Relaxed structures from a DFT study of Y on In's site at the coherent twin boundary on (111) in InAs (F-43m)

They can include metastable forms and reference structures, such as a clean host or a free molecule. Learned potentials proposed many of the starting structures, and made any amorphous part.

A guest at one site (As120In119Y), relaxed in r2SCAN:
240
Lattice="12.9594 -7.4821 0 0 14.9643 0 0 0 35.287" pbc="T T T"
In 8.64 0 -0.001
In 4.32 7.482 -0.001
As 6.48 -3.741 2.639
As 10.802 -3.742 2.636
As 4.318 -0.001 2.637
As 8.64 0 2.643
As 2.158 3.74 2.637
As 6.481 3.741 2.639
As 10.8 3.744 2.637
As 0.001 7.482 2.639
As 4.32 7.482 2.643
As 8.643 7.481 2.637
As 2.16 11.226 2.636
As 0.001 0 2.76
In 8.641 -4.988 3.518
In 6.478 -1.246 3.52
In 10.801 -1.249 3.52
In 4.32 2.494 3.518
In 8.643 2.496 3.52
In 2.16 6.233 3.52
In 6.483 6.236 3.521
In 0.001 9.977 3.518
In 4.318 9.978 3.52
In 2.174 -1.254 3.563
In 0.001 2.51 3.563
In 10.787 6.228 3.563
As 8.64 -4.988 6.164
As 2.175 -1.255 6.198
As 6.482 -1.249 6.166
As 10.801 -1.244 6.166
As 0.001 2.511 6.198
As 4.321 2.495 6.164
As 8.638 2.494 6.166
As 2.16 6.238 6.166
As 6.479 6.233 6.166
As 10.786 6.227 6.198
As 0.001 9.976 6.164
As 4.323 9.976 6.166
In 10.798 -6.233 7.056
In 4.335 -2.502 7.07
In 8.644 -2.493 7.052
In 2.164 1.249 7.056
In 6.48 1.245 7.052
In 10.799 1.25 7.052
In 0.001 5.005 7.07
In 4.318 4.989 7.052
In 8.627 4.981 7.07
In 2.163 8.732 7.052
In 6.482 8.727 7.051
In 0.001 12.467 7.056
As 10.799 -6.234 9.71
As 4.325 -2.497 9.719
As 8.641 -2.494 9.706
As 2.161 1.248 9.71
As 6.479 1.246 9.706
As 10.799 1.248 9.706
As 0 4.994 9.719
As 4.319 4.988 9.706
As 8.635 4.985 9.719
As 2.161 8.731 9.706
As 6.481 8.728 9.706
As 0 12.469 9.71
In 8.639 -4.988 10.588
In 2.161 -1.247 10.587
In 6.484 -1.247 10.59
In 10.797 -1.244 10.59
In 0 2.495 10.587
In 4.32 2.494 10.588
In 8.638 2.49 10.59
In 2.162 6.238 10.59
In 6.476 6.236 10.59
In 10.799 6.235 10.587
In 0 9.975 10.588
In 4.321 9.972 10.59
As 8.64 -4.988 13.231
As 2.16 -1.247 13.231
As 6.482 -1.246 13.233
As 10.799 -1.246 13.233
As 0.001 2.494 13.231
As 4.321 2.495 13.231
As 8.64 2.493 13.233
As 2.162 6.236 13.233
As 6.479 6.236 13.233
As 10.8 6.235 13.231
As 0.001 9.976 13.231
As 4.32 9.975 13.233
In 6.48 -3.741 14.111
In 10.8 -3.741 14.11
In 0 0 14.11
In 4.32 0 14.11
In 8.64 0 14.115
In 2.16 3.741 14.11
In 6.48 3.741 14.111
In 10.8 3.741 14.11
In 0 7.482 14.111
In 4.32 7.482 14.115
In 8.64 7.482 14.11
In 2.16 11.223 14.11
As 6.48 -3.741 16.755
As 10.8 -3.741 16.754
As 0 0 16.755
As 4.32 0 16.754
As 8.64 0 16.758
As 2.16 3.741 16.754
As 6.48 3.741 16.755
As 10.8 3.741 16.754
As 0 7.482 16.755
As 4.32 7.482 16.758
As 8.64 7.482 16.754
As 2.16 11.223 16.754
In 10.799 -6.235 17.634
In 4.319 -2.494 17.634
In 8.639 -2.495 17.635
In 2.16 1.247 17.634
In 6.479 1.247 17.635
In 10.8 1.247 17.635
In 0 4.987 17.635
In 4.32 4.987 17.635
In 8.64 4.988 17.635
In 2.159 8.729 17.635
In 6.48 8.73 17.634
In 0 12.47 17.634
As 10.799 -6.235 20.279
As 4.319 -2.494 20.279
As 8.639 -2.495 20.278
As 2.16 1.247 20.279
As 6.479 1.248 20.278
As 10.801 1.247 20.278
As 0 4.988 20.279
As 4.32 4.987 20.278
As 8.64 4.988 20.279
As 2.159 8.729 20.278
As 6.48 8.73 20.278
As 0 12.47 20.279
In 8.639 -4.989 21.16
In 2.159 -1.247 21.158
In 6.479 -1.246 21.156
In 10.798 -1.248 21.156
In 0 2.493 21.158
In 4.319 2.494 21.16
In 8.64 2.493 21.156
In 2.16 6.234 21.156
In 6.479 6.236 21.156
In 10.8 6.235 21.158
In 0 9.976 21.16
In 4.319 9.975 21.156
As 8.638 -4.988 23.803
As 2.159 -1.247 23.801
As 6.48 -1.245 23.799
As 10.797 -1.248 23.799
As 0 2.493 23.801
As 4.32 2.494 23.803
As 8.641 2.493 23.799
As 2.161 6.234 23.799
As 6.479 6.237 23.799
As 10.8 6.235 23.801
As 0 9.975 23.803
As 4.318 9.975 23.799
In 6.475 -3.74 24.681
In 10.799 -3.741 24.686
In -0.001 -0.001 24.689
In 4.319 -0.001 24.686
In 8.639 -0.001 24.688
In 2.159 3.741 24.686
In 6.483 3.743 24.681
In 10.798 3.741 24.686
In -0.001 7.477 24.681
In 4.319 7.482 24.688
In 8.639 7.481 24.686
In 2.16 11.223 24.686
As 6.47 -3.736 27.333
As 10.8 -3.742 27.339
As 0 0 27.343
As 4.319 0 27.339
As 8.64 0 27.342
As 2.16 3.74 27.339
As 6.489 3.747 27.333
As 10.801 3.742 27.339
As 0 7.471 27.333
As 4.32 7.482 27.342
As 8.641 7.482 27.339
As 2.159 11.224 27.339
In 8.63 -4.982 28.201
In 10.799 -1.25 28.221
In 2.16 -1.247 28.224
In 6.478 -1.244 28.221
In 0 2.494 28.224
In 4.33 2.5 28.201
In 8.643 2.495 28.221
In 2.162 6.232 28.221
In 6.482 6.238 28.221
In 10.8 6.235 28.224
In 0.001 9.965 28.201
In 4.317 9.977 28.221
As 8.618 -4.976 30.84
As 4.341 2.506 30.84
As 0 9.951 30.84
As 10.8 -1.252 30.866
As 2.157 -1.246 30.868
As 6.475 -1.245 30.866
As 0 2.49 30.868
As 8.643 2.496 30.866
As 2.159 6.23 30.866
As 6.484 6.237 30.866
As 10.802 6.236 30.868
As 4.316 9.978 30.866
In 10.77 -6.218 31.719
In 8.636 -2.49 31.745
In 6.485 1.248 31.745
In 10.798 1.242 31.745
In 2.19 1.264 31.72
In 4.323 4.992 31.745
In 2.162 8.724 31.745
In 6.475 8.73 31.745
In 0 12.436 31.72
In 4.317 -2.492 31.751
In 0 4.984 31.752
In 8.643 4.99 31.751
As 10.707 -6.181 34.354
As 4.313 -2.49 34.398
As 8.618 -2.477 34.391
As 10.796 1.22 34.392
As 2.253 1.3 34.354
As 6.505 1.258 34.391
As 0 4.98 34.398
As 4.342 5.004 34.391
As 8.646 4.992 34.398
As 2.164 8.701 34.391
As 6.454 8.74 34.391
As 0 12.363 34.354
In 6.472 -3.736 35.281
In 10.771 -3.714 35.272
Y 0 0 35.283
In 4.357 0.011 35.272
In 6.488 3.746 35.281
In 10.791 3.703 35.272
In 2.189 3.768 35.272
In 0 7.473 35.281
In 8.603 7.493 35.272
In 2.169 11.185 35.272
